Relaxed crystal structures

ZrSnS4 (P2/m), relaxed in r2SCAN+rVV10:
{"group": "P2/m", "cell": {"a": 6.419, "b": 3.656, "c": 5.916, "beta": 88.48}, "sites": [["Zr", "1a", 0, 0, 0], ["Sn", "1e", 0.5, 0.5, 0], ["S", "2m", 0.3333, 0, 0.2455], ["S", "2n", 0.8327, 0.5, 0.2473]]}

ZrSnS4 (P-3m1), relaxed in r2SCAN+rVV10:
{"group": "P-3m1", "cell": {"a": 3.668, "c": 11.801}, "sites": [["Zr", "1a", 0, 0, 0], ["Sn", "1b", 0, 0, 0.5], ["S", "2d", "1/3", "2/3", 0.1225], ["S", "2d", "1/3", "2/3", 0.6239]]}

Hf2SnS6 (P-3m1), relaxed in r2SCAN+rVV10:
{"group": "P-3m1", "cell": {"a": 3.64, "c": 17.727}, "sites": [["Sn", "1a", 0, 0, 0], ["Hf", "2c", 0, 0, 0.3344], ["S", "2d", "1/3", "2/3", 0.083], ["S", "2d", "1/3", "2/3", 0.4152], ["S", "2d", "1/3", "2/3", 0.7465]]}

Hf2SnO2S4 (P-3m1), relaxed in r2SCAN+rVV10:
{"group": "P-3m1", "cell": {"a": 3.61, "c": 15.018}, "sites": [["Sn", "1a", 0, 0, 0], ["Hf", "2d", "1/3", "2/3", 0.4043], ["O", "2d", "1/3", "2/3", 0.5476], ["S", "2d", "1/3", "2/3", 0.0986], ["S", "2c", 0, 0, 0.3066]]}

Zr2SnO2Se4 (P-3m1), relaxed in r2SCAN+rVV10:
{"group": "P-3m1", "cell": {"a": 3.718, "c": 15.747}, "sites": [["Sn", "1a", 0, 0, 0], ["Zr", "2d", "1/3", "2/3", 0.4102], ["O", "2d", "1/3", "2/3", 0.5462], ["Se", "2d", "1/3", "2/3", 0.1022], ["Se", "2c", 0, 0, 0.3066]]}

Zr2SnO2Se4 (R-3m), relaxed in r2SCAN+rVV10:
{"group": "R-3m", "cell": {"a": 3.719, "c": 46.709}, "sites": [["Sn", "3a", 0, 0, 0], ["Zr", "6c", 0, 0, 0.1364], ["O", "6c", 0, 0, 0.1822], ["Se", "6c", 0, 0, 0.2989], ["Se", "6c", 0, 0, 0.4348]]}
